Relaxed structures from a DFT study of P on Si's site next to interstitial H in SiO2 (P3221)

They can include metastable forms, forms that only their symmetry keeps from distorting, and reference structures, such as a clean host or a free molecule. Many lattices were held, and may come from another functional. Learned potentials proposed many of the starting structures, and made any amorphous part.

A supercell with the defect (1 H, 96 O, 1 P and 47 Si atoms, charge +1, net moment 1 μB), relaxed in HSE06:
145
Lattice="-12.2981 4.2602 0 -2.4596 -12.7805 0 7.3788 4.2602 10.8321" pbc="T T T"
Si -6.121 -10.512 0.001
Si -3.647 -6.248 0.004
Si -1.17 -1.988 0.006
Si -8.506 2.226 0.015
O -4.65 -10.254 0.647
O -7.077 -6.038 0.637
O -2.168 -6.04 0.599
O -4.638 -1.78 0.648
O -12.01 2.534 0.639
O -9.583 -1.776 0.684
O -7.063 2.463 0.672
O -11.923 -5.771 0.752
H -12.094 -4.835 0.913
O -2.262 -11.085 1.048
O -9.525 -6.818 1.138
O -12.042 -2.619 1.104
O -7.106 -2.509 1.145
O -9.552 1.771 1.149
O -4.621 -6.75 1.182
O -2.177 -2.469 1.169
O -4.61 1.776 1.2
Si -3.717 -10.791 1.842
Si -10.946 -6.5 1.829
Si -6.087 -6.519 1.815
Si -1.177 -6.531 1.771
Si -8.546 -2.268 1.818
Si -3.64 -2.267 1.814
Si -11.004 2.016 1.795
Si -6.069 2.001 1.851
O -11.569 -7.891 2.349
O -1.705 -7.903 2.427
O -11.526 0.632 2.423
O -6.585 -7.906 2.462
O -4.14 -3.652 2.464
O -9.046 -3.649 2.481
O -6.564 0.615 2.496
O -1.731 0.6 2.453
O -1.083 -5.397 2.903
O -3.497 -9.697 2.973
O -6.03 -5.395 2.97
O -3.594 -1.15 2.98
O -8.461 -1.137 2.963
O 1.36 -1.13 2.958
O -6.014 3.138 2.993
O -10.793 -5.514 3.094
Si -7.527 -8.504 3.63
Si -2.596 -8.521 3.62
Si -5.082 -4.27 3.622
Si -0.161 -4.259 3.574
Si -7.533 -0.005 3.626
Si -2.659 -0.022 3.634
Si -9.982 4.278 3.563
Si -9.942 -4.279 3.665
O -10.984 -3.179 4.219
O -1.101 -3.132 4.231
O 1.393 1.163 4.221
O -3.564 -7.41 4.259
O -8.439 -7.341 4.268
O -6.012 -3.131 4.282
O -8.473 1.143 4.25
O -3.568 1.141 4.268
O 0.762 -4.909 4.723
O -9.025 3.663 4.71
O -1.645 -9.127 4.764
O -4.152 -4.908 4.777
O -6.625 -0.63 4.805
O -1.698 -0.637 4.768
O -4.135 3.646 4.789
O -8.992 -4.819 4.855
Si -3.619 -6.283 5.417
Si 1.267 -6.296 5.354
Si -8.511 -6.241 5.447
Si -6.082 -2.005 5.432
Si -1.164 -2.02 5.398
Si -8.535 2.286 5.386
Si -3.621 2.262 5.43
Si 1.324 2.262 5.401
O -9.535 -1.835 5.917
O -2.152 -6.042 6.033
O 0.291 -1.772 6.035
O -7.082 2.512 6.046
O -7.058 -6.031 6.106
O -4.625 -1.75 6.066
O -2.16 2.485 6.062
O 2.772 2.5 6.057
O 0.308 1.758 6.546
O -4.598 -6.775 6.604
O 0.31 -6.756 6.567
O -7.076 -2.486 6.622
O -2.165 -2.526 6.558
O 2.762 -2.456 6.558
O -4.626 1.767 6.593
O -7.067 6.026 6.591
Si -8.587 -2.259 7.132
Si -6.053 -6.547 7.249
Si -1.15 -6.519 7.205
Si -3.604 -2.24 7.211
Si 1.299 -2.246 7.2
Si -6.083 2.035 7.213
Si -1.137 1.994 7.211
Si 3.769 2 7.221
O -1.66 -7.892 7.869
O 3.227 -7.855 7.884
O -4.148 -3.611 7.869
O 0.81 -3.636 7.851
O -1.636 0.611 7.868
O 3.246 0.623 7.866
O -6.606 0.655 7.886
O -4.111 4.867 7.916
O 3.678 -5.302 8.209
O -1.089 -5.381 8.347
O -5.976 -5.416 8.414
O -3.52 -1.13 8.368
O 1.357 -1.128 8.36
O -6.028 3.145 8.377
O -1.065 3.116 8.367
O 3.833 3.124 8.381
Si -7.67 0.041 8.9
Si 2.29 -8.511 9.027
Si -4.977 -4.329 9.022
Si -0.151 -4.246 8.995
Si -2.58 0 9.022
Si 2.292 0.007 9.012
Si -0.134 4.254 9.02
Si -5.085 4.262 9.052
O -1.081 -3.098 9.629
O -3.527 1.147 9.644
O 1.355 -7.384 9.694
O 3.777 -3.133 9.687
O 1.357 1.143 9.658
O -6.017 5.412 9.682
O -1.08 5.381 9.677
O -5.892 -3.186 9.794
O -6.8 -0.846 10.039
O -4.044 -4.898 10.178
O 0.759 -4.879 10.173
O -1.677 -0.618 10.206
O 3.219 -0.62 10.177
O -4.19 3.62 10.231
O 0.793 3.641 10.187
O 5.719 3.666 10.176
P -7.019 -2.349 10.356
Si -1.153 -2.012 10.821
Si -3.631 2.235 10.827
Si 1.287 2.251 10.828
